Relaxed structures: PtSeTe on ZrS2

In the stack, the two sheets are strained by up to about 3% to share a cell.

The stack (Pt12S26Se12Te12Zr13), relaxed in r2SCAN+rVV10:
75
Lattice="13.2695 0 0 -6.6347 11.4917 0 0 0 23.1098" pbc="T T F"
S 7.655 0.296 7.001
S 4.085 1.182 6.999
S 0.508 2.065 7.001
S 10.204 2.947 7
S 6.635 3.83 7.002
S 3.062 4.715 7.001
S -0.511 5.599 7.001
S 9.189 6.48 7
S 5.615 7.362 6.999
S 2.042 8.249 7.001
S -1.528 9.136 7
S -5.102 10.019 7
S 4.591 10.902 7.001
Zr 0 0 8.437
Zr 9.696 0.883 8.439
Zr 6.122 1.768 8.438
Zr 2.551 2.653 8.439
Zr -1.021 3.536 8.439
Zr 8.677 4.419 8.438
Zr 5.105 5.306 8.438
Zr 1.531 6.187 8.439
Zr -2.041 7.073 8.438
Zr 7.657 7.956 8.438
Zr 4.084 8.839 8.439
Zr 0.511 9.723 8.438
Zr -3.062 10.608 8.438
S 2.037 0.593 9.874
S 11.734 1.469 9.881
S 8.165 2.356 9.892
S 4.591 3.243 9.89
S 1.015 4.128 9.89
S -2.552 5.012 9.891
S 7.151 5.894 9.886
S 3.574 6.772 9.889
S 0.001 7.662 9.894
S -3.566 8.55 9.88
S 6.127 9.426 9.871
S 2.551 10.306 9.886
S -1.02 11.201 9.887
Te 2.526 0.167 13.39
Te 9.156 0.173 13.379
Te -0.791 2.091 13.385
Te 5.84 2.083 13.376
Te 2.524 4.003 13.378
Te 9.157 4.002 13.376
Te -0.793 5.915 13.374
Te 5.833 5.916 13.379
Te -4.115 7.825 13.386
Te 2.516 7.833 13.377
Te -0.795 9.741 13.378
Te 5.835 9.749 13.393
Pt 0.312 0.172 14.803
Pt 6.944 0.17 14.798
Pt 3.629 2.087 14.8
Pt 10.261 2.086 14.799
Pt 0.312 4.002 14.801
Pt 6.945 4 14.797
Pt -3.005 5.913 14.8
Pt 3.626 5.918 14.8
Pt 0.308 7.83 14.801
Pt 6.943 7.829 14.802
Pt -3.007 9.743 14.802
Pt 3.623 9.747 14.802
Se 4.734 0.169 16.11
Se 11.368 0.171 16.11
Se 1.417 2.087 16.111
Se 8.051 2.086 16.109
Se -1.9 4 16.112
Se 4.733 4.001 16.11
Se 1.416 5.917 16.112
Se 8.051 5.916 16.109
Se -1.901 7.83 16.112
Se 4.732 7.832 16.111
Se -5.219 9.745 16.112
Se 1.414 9.745 16.112
